Relaxed structures from a DFT study of Ta on Cu's site at the top of the slip by 1/2[1-10] on (110) in Cu (Fm-3m)

They can include metastable forms and reference structures, such as a clean host or a free molecule. Learned potentials proposed many of the starting structures, and made any amorphous part.

A guest at one site (Cu135Ta), relaxed in r2SCAN with the slip held:
136
Lattice="5.0568 -7.1514 0 5.0568 7.1514 0 0 -1.7878 21.5596" pbc="T T T"
Cu 3.794 -5.364 0.713
Cu 6.32 -5.364 0.713
Cu 1.264 -1.789 0.708
Cu 3.792 -1.787 0.709
Cu 6.321 -1.787 0.709
Cu 8.849 -1.789 0.708
Cu 3.792 1.789 0.706
Cu 6.321 1.789 0.706
Cu 5.057 -7.152 1.962
Cu 2.529 -3.576 1.969
Cu 5.057 -3.575 1.967
Cu 7.585 -3.576 1.969
Cu 2.528 0 1.964
Cu 5.057 0 1.971
Cu 7.586 0 1.964
Cu 5.057 3.576 1.965
Cu 3.791 -5.363 3.229
Cu 6.323 -5.363 3.229
Cu 1.267 -1.788 3.226
Cu 3.794 -1.785 3.229
Cu 6.32 -1.785 3.229
Cu 8.847 -1.788 3.226
Cu 3.795 1.785 3.227
Cu 6.318 1.785 3.227
Cu 5.057 -7.152 4.469
Cu 2.528 -3.575 4.484
Cu 5.057 -3.575 4.48
Cu 7.586 -3.575 4.484
Cu 2.532 0 4.483
Cu 5.057 -0.001 4.497
Cu 7.582 0 4.483
Cu 5.057 3.576 4.478
Cu 3.797 -5.37 5.739
Cu 6.317 -5.37 5.739
Cu 1.26 -1.781 5.738
Cu 8.853 -1.781 5.738
Cu 3.793 -1.794 5.755
Cu 6.32 -1.794 5.755
Cu 3.795 1.793 5.751
Cu 6.319 1.793 5.751
Cu 5.057 -7.149 7.01
Cu 2.529 -3.576 6.983
Cu 5.057 -3.59 6.988
Cu 7.585 -3.576 6.983
Cu 2.537 0.001 6.979
Cu 5.057 -0.001 7.007
Cu 7.576 0.001 6.979
Cu 5.057 3.589 6.984
Cu 3.761 -5.36 8.284
Cu 6.352 -5.36 8.284
Cu 1.292 -1.79 8.28
Cu 3.814 -1.824 8.307
Cu 6.299 -1.824 8.307
Cu 8.821 -1.79 8.28
Cu 3.815 1.822 8.304
Cu 6.299 1.822 8.304
Cu 2.621 -0.001 9.414
Cu 7.492 -0.001 9.414
Cu 2.527 -3.575 9.484
Cu 5.057 -3.641 9.466
Cu 7.587 -3.575 9.484
Cu 5.057 0 9.461
Cu 5.057 3.641 9.461
Ta 5.057 -7.15 9.675
Cu 2.436 -1.755 10.949
Cu 5.057 -1.804 10.931
Cu 7.677 -1.755 10.949
Cu 2.437 1.756 10.947
Cu 5.057 1.807 10.927
Cu 7.676 1.756 10.947
Cu 5.057 -5.221 11.172
Cu 5.057 5.216 11.171
Cu 3.786 0.001 12.094
Cu 6.328 0.001 12.094
Cu 3.758 -3.493 12.174
Cu 6.355 -3.493 12.174
Cu 1.233 -0.002 12.207
Cu 8.881 -0.002 12.207
Cu 3.755 3.494 12.174
Cu 6.358 3.494 12.174
Cu 5.057 -1.758 13.432
Cu 5.057 1.759 13.428
Cu 5.057 -5.334 13.54
Cu 2.509 -1.772 13.453
Cu 7.605 -1.772 13.453
Cu 2.508 1.771 13.452
Cu 7.606 1.771 13.452
Cu 5.057 5.335 13.539
Cu 3.791 -3.553 14.708
Cu 6.322 -3.553 14.708
Cu 1.259 0 14.745
Cu 3.785 0 14.682
Cu 6.328 0 14.682
Cu 8.855 0 14.745
Cu 3.79 3.553 14.708
Cu 6.323 3.553 14.708
Cu 5.057 -5.351 16.002
Cu 2.523 -1.787 15.967
Cu 5.057 -1.773 15.963
Cu 7.591 -1.787 15.967
Cu 2.522 1.787 15.967
Cu 5.057 1.772 15.959
Cu 7.592 1.787 15.967
Cu 5.057 5.351 15.999
Cu 3.791 -3.565 17.23
Cu 6.322 -3.565 17.23
Cu 1.263 0 17.249
Cu 3.786 0 17.22
Cu 6.327 0 17.22
Cu 8.851 0 17.249
Cu 3.792 3.566 17.229
Cu 6.322 3.566 17.229
Cu 5.057 -5.358 18.498
Cu 2.524 -1.789 18.488
Cu 5.057 -1.782 18.488
Cu 7.589 -1.789 18.488
Cu 2.525 1.789 18.489
Cu 5.057 1.783 18.482
Cu 7.588 1.789 18.489
Cu 5.057 5.358 18.496
Cu 3.793 -3.572 19.75
Cu 6.32 -3.572 19.75
Cu 3.793 0 19.744
Cu 6.321 0 19.744
Cu 1.263 0 19.759
Cu 8.851 0 19.759
Cu 3.792 3.572 19.75
Cu 6.321 3.572 19.75
Cu 5.057 -5.361 21.011
Cu 2.528 -1.788 21.006
Cu 5.057 -1.786 21.012
Cu 7.586 -1.788 21.006
Cu 2.527 1.788 21.008
Cu 5.057 1.786 21.005
Cu 7.587 1.788 21.008
Cu 5.057 5.361 21.006

A guest at one site (Cu135Ta), relaxed in r2SCAN with the slip held:
136
Lattice="5.0568 -7.1514 0 5.0568 7.1514 0 0 -1.7878 21.5596" pbc="T T T"
Cu 3.793 -5.363 0.705
Cu 6.321 -5.363 0.696
Cu 1.264 -1.788 0.705
Cu 3.792 -1.789 0.706
Cu 6.321 -1.787 0.705
Cu 8.85 -1.789 0.706
Cu 3.792 1.789 0.705
Cu 6.321 1.788 0.71
Cu 5.054 -7.151 1.967
Cu 2.526 -3.579 1.968
Cu 5.055 -3.576 1.968
Cu 7.587 -3.576 1.968
Cu 2.531 0 1.967
Cu 5.057 0.003 1.97
Cu 7.585 0.003 1.97
Cu 5.059 3.573 1.968
Cu 3.793 -5.363 3.236
Cu 6.321 -5.364 3.206
Cu 1.264 -1.787 3.226
Cu 3.792 -1.787 3.223
Cu 6.321 -1.789 3.227
Cu 8.85 -1.787 3.223
Cu 3.792 1.788 3.236
Cu 6.321 1.786 3.236
Cu 5.061 -7.144 4.484
Cu 2.527 -3.574 4.487
Cu 5.062 -3.583 4.485
Cu 7.58 -3.583 4.485
Cu 2.524 0.008 4.484
Cu 5.057 -0.002 4.491
Cu 7.585 -0.002 4.491
Cu 5.058 3.577 4.487
Cu 6.321 -5.362 5.748
Cu 3.792 -1.788 5.724
Cu 8.85 -1.788 5.724
Cu 3.787 -5.363 5.768
Cu 1.264 -1.782 5.752
Cu 6.321 -1.793 5.755
Cu 3.799 1.788 5.768
Cu 6.321 1.787 5.757
Cu 5.031 -7.161 7.001
Cu 2.516 -3.566 6.997
Cu 5.03 -3.565 7.004
Cu 7.612 -3.565 7.004
Cu 2.554 -0.009 7.001
Cu 5.07 -0.011 7.002
Cu 7.572 -0.011 7.002
Cu 5.07 3.585 6.997
Cu 3.794 -1.788 8.264
Cu 6.321 -1.841 8.315
Cu 8.848 -1.788 8.264
Cu 1.264 -1.737 8.31
Cu 6.321 1.788 8.301
Cu 3.737 -5.363 8.354
Ta 6.321 -5.362 8.418
Cu 3.848 1.788 8.354
Cu 4.943 -7.226 9.533
Cu 2.484 -3.544 9.461
Cu 4.942 -3.503 9.541
Cu 7.7 -3.503 9.541
Cu 2.642 -0.074 9.533
Cu 5.101 -0.03 9.466
Cu 7.541 -0.03 9.466
Cu 5.101 3.607 9.461
Cu 5.04 1.79 10.948
Cu 7.602 1.79 10.948
Cu 5.075 -5.367 10.964
Cu 2.529 -1.831 11.036
Cu 5.058 -1.743 11.038
Cu 7.584 -1.743 11.038
Cu 2.511 1.785 10.964
Cu 5.056 5.32 11.036
Cu 6.321 -3.571 12.136
Cu 1.264 -0.007 12.138
Cu 3.806 -3.589 12.155
Cu 3.78 0.013 12.157
Cu 6.321 0.037 12.159
Cu 8.861 0.013 12.157
Cu 6.321 3.542 12.155
Cu 3.779 3.562 12.155
Cu 5.049 1.788 13.446
Cu 7.593 1.788 13.446
Cu 5.063 -5.363 13.454
Cu 2.525 -1.793 13.469
Cu 5.062 -1.783 13.47
Cu 7.58 -1.783 13.47
Cu 2.522 1.789 13.454
Cu 5.06 5.358 13.469
Cu 3.796 -3.578 14.699
Cu 6.321 -3.578 14.696
Cu 1.264 0.002 14.694
Cu 3.79 0.002 14.698
Cu 6.321 0.009 14.707
Cu 8.852 0.002 14.698
Cu 3.789 3.574 14.699
Cu 6.321 3.566 14.702
Cu 5.056 -5.364 15.968
Cu 2.529 -1.789 15.968
Cu 5.056 -1.786 15.969
Cu 7.585 -1.786 15.969
Cu 2.529 1.787 15.968
Cu 5.054 1.788 15.964
Cu 7.588 1.788 15.964
Cu 5.056 5.362 15.968
Cu 3.793 -3.575 17.223
Cu 6.321 -3.576 17.217
Cu 1.264 0 17.215
Cu 3.791 0 17.221
Cu 6.321 0.001 17.228
Cu 8.851 0 17.221
Cu 3.792 3.576 17.223
Cu 6.321 3.574 17.221
Cu 5.058 -5.363 18.487
Cu 2.528 -1.788 18.486
Cu 5.057 -1.788 18.486
Cu 7.585 -1.788 18.486
Cu 2.527 1.788 18.487
Cu 5.058 1.788 18.483
Cu 7.584 1.788 18.483
Cu 5.057 5.363 18.486
Cu 3.792 -3.576 19.744
Cu 6.321 -3.576 19.742
Cu 1.264 0 19.735
Cu 3.792 0.001 19.742
Cu 8.85 0.001 19.742
Cu 3.793 3.575 19.744
Cu 6.321 3.576 19.744
Cu 6.321 -0.001 19.752
Cu 5.058 -5.364 21.008
Cu 2.528 -1.787 21.007
Cu 5.056 -1.789 21.007
Cu 7.586 -1.789 21.007
Cu 2.528 1.787 21.008
Cu 5.057 1.789 21.005
Cu 7.585 1.789 21.005
Cu 5.057 5.364 21.007

A guest at one site (Cu135Ta), relaxed in r2SCAN with the slip held:
136
Lattice="5.0568 -7.1514 0 5.0568 7.1514 0 0 -1.7878 21.5596" pbc="T T T"
Cu 3.79 -5.361 0.7
Cu 6.323 -5.361 0.7
Cu 1.267 -1.79 0.699
Cu 3.792 -1.783 0.707
Cu 6.321 -1.783 0.707
Cu 8.847 -1.79 0.699
Cu 3.794 1.782 0.704
Cu 6.32 1.782 0.704
Cu 5.057 -7.151 1.926
Cu 2.528 -3.575 1.961
Cu 5.057 -3.572 1.96
Cu 7.586 -3.575 1.961
Cu 2.528 0 1.969
Cu 5.057 -0.002 1.978
Cu 7.586 0 1.969
Cu 5.057 3.572 1.959
Cu 3.798 -5.366 3.214
Cu 6.316 -5.366 3.214
Cu 1.259 -1.784 3.213
Cu 3.791 -1.787 3.236
Cu 6.323 -1.787 3.236
Cu 8.854 -1.784 3.213
Cu 3.792 1.786 3.231
Cu 6.321 1.786 3.231
Cu 5.057 -7.148 4.445
Cu 2.528 -3.577 4.466
Cu 5.057 -3.571 4.484
Cu 7.585 -3.577 4.466
Cu 2.528 0 4.497
Cu 5.057 -0.002 4.503
Cu 7.585 0 4.497
Cu 5.057 3.571 4.48
Cu 3.759 -5.324 5.744
Cu 6.354 -5.324 5.744
Cu 1.296 -1.825 5.738
Cu 8.817 -1.825 5.738
Cu 3.805 -1.806 5.769
Cu 6.309 -1.806 5.769
Cu 3.805 1.804 5.763
Cu 6.308 1.804 5.763
Ta 5.057 -7.151 7.044
Cu 2.528 -3.576 7.034
Cu 5.057 -3.6 7.021
Cu 7.585 -3.576 7.034
Cu 2.58 0 7.009
Cu 5.057 0 7.014
Cu 7.534 0 7.009
Cu 5.057 3.6 7.015
Cu 3.799 -1.799 8.331
Cu 6.315 -1.799 8.331
Cu 3.799 1.8 8.326
Cu 6.315 1.8 8.326
Cu 3.77 -5.33 8.378
Cu 6.344 -5.33 8.378
Cu 1.289 -1.822 8.368
Cu 8.824 -1.822 8.368
Cu 2.527 -3.575 9.545
Cu 5.057 -3.556 9.499
Cu 7.587 -3.575 9.545
Cu 2.538 0 9.478
Cu 5.057 0.001 9.478
Cu 7.576 0 9.478
Cu 5.057 3.559 9.492
Cu 5.057 -7.157 9.594
Cu 5.057 -5.333 10.998
Cu 2.527 -1.767 10.998
Cu 5.057 -1.775 10.987
Cu 7.586 -1.767 10.998
Cu 2.527 1.767 10.996
Cu 5.057 1.779 10.983
Cu 7.587 1.767 10.996
Cu 5.057 5.329 11.002
Cu 3.79 -3.567 12.142
Cu 6.323 -3.567 12.142
Cu 3.794 0.001 12.149
Cu 6.32 0.001 12.149
Cu 3.788 3.566 12.144
Cu 6.326 3.566 12.144
Cu 1.251 0 12.153
Cu 8.862 0 12.153
Cu 5.057 -5.358 13.454
Cu 2.525 -1.786 13.452
Cu 5.057 -1.786 13.455
Cu 7.589 -1.786 13.452
Cu 2.524 1.786 13.452
Cu 5.057 1.785 13.451
Cu 7.59 1.786 13.452
Cu 5.057 5.359 13.452
Cu 3.791 -3.573 14.694
Cu 6.322 -3.573 14.694
Cu 1.265 0 14.702
Cu 3.79 0 14.694
Cu 6.323 0 14.694
Cu 8.849 0 14.702
Cu 3.792 3.574 14.694
Cu 6.322 3.574 14.694
Cu 5.057 -5.362 15.956
Cu 2.527 -1.789 15.961
Cu 5.057 -1.788 15.962
Cu 7.586 -1.789 15.961
Cu 2.528 1.789 15.962
Cu 5.057 1.787 15.957
Cu 7.586 1.789 15.962
Cu 5.057 5.363 15.953
Cu 3.794 -3.575 17.219
Cu 6.32 -3.575 17.219
Cu 1.263 0.001 17.222
Cu 3.793 -0.001 17.216
Cu 6.321 -0.001 17.216
Cu 8.851 0.001 17.222
Cu 3.793 3.574 17.218
Cu 6.321 3.574 17.218
Cu 5.057 -5.362 18.477
Cu 2.527 -1.788 18.477
Cu 5.057 -1.788 18.485
Cu 7.586 -1.788 18.477
Cu 2.528 1.788 18.479
Cu 5.057 1.787 18.477
Cu 7.585 1.788 18.479
Cu 5.057 5.363 18.468
Cu 3.791 -3.576 19.742
Cu 6.323 -3.576 19.742
Cu 1.263 0 19.742
Cu 3.792 0 19.739
Cu 6.322 0 19.739
Cu 8.851 0 19.742
Cu 3.794 3.575 19.739
Cu 6.32 3.575 19.739
Cu 5.057 -5.36 21
Cu 2.527 -1.787 20.999
Cu 5.057 -1.788 21.005
Cu 7.587 -1.787 20.999
Cu 2.529 1.787 21.001
Cu 5.057 1.785 21
Cu 7.585 1.787 21.001
Cu 5.057 5.363 20.986

A guest at one site (Cu135Ta), relaxed in r2SCAN with the slip held:
136
Lattice="5.0568 -7.1514 0 5.0568 7.1514 0 0 -1.7878 21.5596" pbc="T T T"
Ta 6.321 -5.363 0.716
Cu 1.264 -1.769 0.713
Cu 3.793 -1.788 0.715
Cu 6.321 -1.807 0.716
Cu 8.849 -1.788 0.715
Cu 3.846 1.788 0.715
Cu 6.321 1.788 0.714
Cu 8.796 1.788 0.715
Cu 5.024 -7.191 2.011
Cu 2.517 -3.562 1.984
Cu 5.025 -3.537 2.015
Cu 7.617 -3.537 2.015
Cu 2.561 -0.04 2.011
Cu 5.069 -0.012 1.988
Cu 7.573 -0.012 1.988
Cu 5.069 3.589 1.984
Cu 6.321 1.789 3.246
Cu 3.793 -5.364 3.251
Cu 6.321 -5.366 3.31
Cu 1.264 -1.795 3.266
Cu 3.793 -1.787 3.289
Cu 6.321 -1.782 3.268
Cu 8.849 -1.787 3.289
Cu 3.792 1.788 3.251
Cu 5.062 -7.15 4.535
Cu 2.53 -3.576 4.514
Cu 5.062 -3.578 4.535
Cu 7.58 -3.578 4.535
Cu 2.523 0.002 4.535
Cu 5.056 0.001 4.518
Cu 7.586 0.001 4.518
Cu 5.055 3.575 4.514
Cu 3.794 -5.364 5.783
Cu 6.321 -5.363 5.831
Cu 1.264 -1.792 5.795
Cu 3.793 -1.788 5.794
Cu 6.321 -1.783 5.795
Cu 8.849 -1.788 5.794
Cu 3.791 1.787 5.783
Cu 6.321 1.789 5.774
Cu 5.054 -7.154 7.035
Cu 2.529 -3.581 7.028
Cu 5.054 -3.573 7.036
Cu 7.588 -3.573 7.036
Cu 2.531 -0.002 7.035
Cu 5.058 0.006 7.031
Cu 7.584 0.006 7.031
Cu 5.056 3.57 7.028
Cu 3.793 -5.364 8.343
Cu 1.264 -1.79 8.343
Cu 3.793 -1.787 8.34
Cu 6.321 -1.787 8.343
Cu 8.849 -1.787 8.34
Cu 3.792 1.787 8.343
Cu 6.321 1.788 8.336
Cu 6.321 -5.364 8.358
Cu 5.057 -7.152 9.492
Cu 2.53 -3.575 9.489
Cu 5.056 -3.575 9.492
Cu 7.586 -3.575 9.492
Cu 2.528 0 9.492
Cu 5.056 -0.001 9.492
Cu 7.586 -0.001 9.492
Cu 5.055 3.577 9.489
Cu 5.058 -5.363 10.979
Cu 2.528 -1.789 10.976
Cu 5.059 -1.788 10.977
Cu 7.583 -1.788 10.977
Cu 2.527 1.789 10.979
Cu 5.058 1.788 10.971
Cu 7.584 1.788 10.971
Cu 5.058 5.362 10.976
Cu 3.793 -3.576 12.125
Cu 6.321 -3.575 12.126
Cu 1.264 0 12.115
Cu 3.792 0 12.123
Cu 6.321 0.001 12.134
Cu 8.85 0 12.123
Cu 3.792 3.576 12.125
Cu 6.321 3.575 12.125
Cu 5.058 -5.364 13.436
Cu 2.528 -1.788 13.434
Cu 5.056 -1.788 13.436
Cu 7.586 -1.788 13.436
Cu 2.527 1.788 13.436
Cu 5.056 1.789 13.433
Cu 7.586 1.789 13.433
Cu 5.058 5.363 13.434
Cu 3.792 -3.577 14.676
Cu 6.321 -3.573 14.675
Cu 1.264 0 14.661
Cu 3.791 0.001 14.674
Cu 6.321 0 14.681
Cu 8.851 0.001 14.674
Cu 3.793 3.575 14.676
Cu 6.321 3.574 14.675
Cu 5.055 -5.361 15.941
Cu 2.531 -1.79 15.94
Cu 5.057 -1.783 15.947
Cu 7.585 -1.783 15.947
Cu 2.53 1.79 15.941
Cu 5.058 1.783 15.944
Cu 7.584 1.783 15.944
Cu 5.054 5.362 15.94
Cu 3.793 -3.575 17.196
Cu 6.321 -3.572 17.196
Cu 1.264 0 17.162
Cu 3.792 0.001 17.207
Cu 6.321 -0.001 17.216
Cu 8.85 0.001 17.207
Cu 3.793 3.576 17.196
Cu 6.321 3.571 17.196
Cu 5.062 -5.365 18.452
Cu 2.523 -1.786 18.451
Cu 5.054 -1.787 18.472
Cu 7.587 -1.787 18.472
Cu 2.523 1.786 18.452
Cu 5.056 1.787 18.468
Cu 7.586 1.787 18.468
Cu 5.062 5.366 18.451
Cu 3.792 -3.577 19.702
Cu 6.321 -3.569 19.724
Cu 1.264 0.002 19.681
Cu 3.791 0 19.739
Cu 6.321 -0.001 19.744
Cu 8.851 0 19.739
Cu 3.793 3.575 19.702
Cu 6.321 3.569 19.722
Cu 5.024 -5.324 20.98
Cu 2.56 -1.826 20.976
Cu 5.069 -1.801 21.006
Cu 7.573 -1.801 21.006
Cu 2.561 1.828 20.98
Cu 5.069 1.8 21.001
Cu 7.573 1.8 21.001
Cu 5.025 5.325 20.976

A guest at one site (Cu135Ta), relaxed in r2SCAN with the slip held:
136
Lattice="5.0568 -7.1514 0 5.0568 7.1514 0 0 -1.7878 21.5596" pbc="T T T"
Cu 1.252 -1.775 0.719
Cu 8.861 -1.775 0.719
Cu 3.761 -1.749 0.75
Cu 6.352 -1.749 0.75
Cu 1.297 1.747 0.745
Cu 8.817 1.747 0.745
Cu 3.804 1.776 0.724
Cu 6.309 1.776 0.724
Cu 5.057 -7.158 2
Cu 2.53 -3.576 1.986
Cu 5.057 -3.579 2.044
Cu 7.583 -3.576 1.986
Cu 2.529 0.001 2.022
Cu 5.057 0.007 2.003
Cu 7.585 0.001 2.022
Cu 5.057 3.577 1.981
Cu 3.798 -5.361 3.274
Cu 6.316 -5.361 3.274
Cu 1.266 -1.789 3.254
Cu 3.798 -1.791 3.275
Cu 6.316 -1.791 3.275
Cu 8.847 -1.789 3.254
Cu 3.792 1.789 3.258
Cu 6.321 1.789 3.258
Cu 5.057 -7.155 4.525
Cu 2.53 -3.576 4.515
Cu 7.584 -3.576 4.515
Cu 2.529 -0.001 4.524
Cu 5.057 0.004 4.525
Cu 7.585 -0.001 4.524
Cu 5.057 3.577 4.506
Cu 5.057 -3.576 4.559
Cu 3.791 -5.365 5.789
Cu 6.323 -5.365 5.789
Cu 1.264 -1.793 5.783
Cu 3.79 -1.786 5.79
Cu 6.323 -1.786 5.79
Cu 8.849 -1.793 5.783
Cu 3.794 1.793 5.786
Cu 6.32 1.793 5.786
Cu 5.057 -7.155 7.031
Cu 2.53 -3.576 7.033
Cu 5.057 -3.575 7.045
Cu 7.583 -3.576 7.033
Cu 2.528 0.001 7.03
Cu 5.057 0.003 7.032
Cu 7.585 0.001 7.03
Cu 5.057 3.575 7.024
Cu 3.795 -5.363 8.337
Cu 6.319 -5.363 8.337
Cu 1.265 -1.789 8.335
Cu 3.794 -1.786 8.338
Cu 6.319 -1.786 8.338
Cu 8.848 -1.789 8.335
Cu 3.791 1.788 8.337
Cu 6.323 1.788 8.337
Cu 5.057 -7.156 9.488
Cu 2.529 -3.575 9.492
Cu 5.057 -3.573 9.499
Cu 7.584 -3.575 9.492
Cu 2.527 -0.001 9.488
Cu 5.057 0.004 9.492
Cu 7.587 -0.001 9.488
Cu 5.057 3.573 9.482
Cu 5.057 -5.366 10.961
Cu 2.53 -1.787 10.972
Cu 5.057 -1.783 10.972
Cu 7.584 -1.787 10.972
Cu 2.528 1.787 10.969
Cu 5.057 1.79 10.978
Cu 7.586 1.787 10.969
Cu 5.057 5.359 10.969
Cu 3.795 -3.576 12.123
Cu 6.319 -3.576 12.123
Cu 1.263 -0.002 12.122
Cu 3.792 0.002 12.125
Cu 6.322 0.002 12.125
Cu 8.851 -0.002 12.122
Cu 3.791 3.576 12.123
Cu 6.323 3.576 12.123
Cu 5.057 -5.364 13.415
Cu 2.529 -1.788 13.43
Cu 5.057 -1.785 13.429
Cu 7.585 -1.788 13.43
Cu 2.527 1.788 13.428
Cu 5.057 1.788 13.436
Cu 7.587 1.788 13.428
Cu 5.057 5.361 13.429
Cu 3.791 -3.574 14.671
Cu 6.323 -3.574 14.671
Cu 1.267 -0.002 14.67
Cu 3.792 0.005 14.677
Cu 6.321 0.005 14.677
Cu 8.847 -0.002 14.67
Cu 3.794 3.571 14.675
Cu 6.32 3.571 14.675
Cu 5.057 -5.364 15.901
Cu 2.528 -1.787 15.936
Cu 5.057 -1.784 15.936
Cu 7.585 -1.787 15.936
Cu 2.527 1.788 15.945
Cu 7.586 1.788 15.945
Cu 5.057 5.36 15.935
Cu 5.057 1.786 15.954
Cu 3.798 -3.578 17.186
Cu 6.316 -3.578 17.186
Cu 1.259 0.003 17.185
Cu 3.791 0.001 17.207
Cu 6.323 0.001 17.207
Cu 8.855 0.003 17.185
Cu 3.792 3.574 17.202
Cu 6.321 3.574 17.202
Cu 5.057 -5.36 18.416
Cu 2.528 -1.789 18.438
Cu 7.586 -1.789 18.438
Cu 5.057 -1.781 18.46
Cu 2.527 1.788 18.474
Cu 5.057 1.787 18.479
Cu 7.587 1.788 18.474
Cu 5.057 5.357 18.457
Cu 3.76 -3.535 19.715
Cu 6.353 -3.535 19.715
Cu 1.296 -0.039 19.71
Cu 3.804 -0.013 19.741
Cu 6.309 -0.013 19.741
Cu 8.818 -0.039 19.71
Cu 3.804 3.587 19.736
Cu 6.309 3.587 19.736
Ta 5.057 -5.364 21.01
Cu 2.528 -1.788 21.01
Cu 5.057 -1.806 21.012
Cu 7.585 -1.788 21.01
Cu 2.581 1.788 21.01
Cu 5.057 1.788 21.01
Cu 7.532 1.788 21.01
Cu 5.057 5.382 21.008
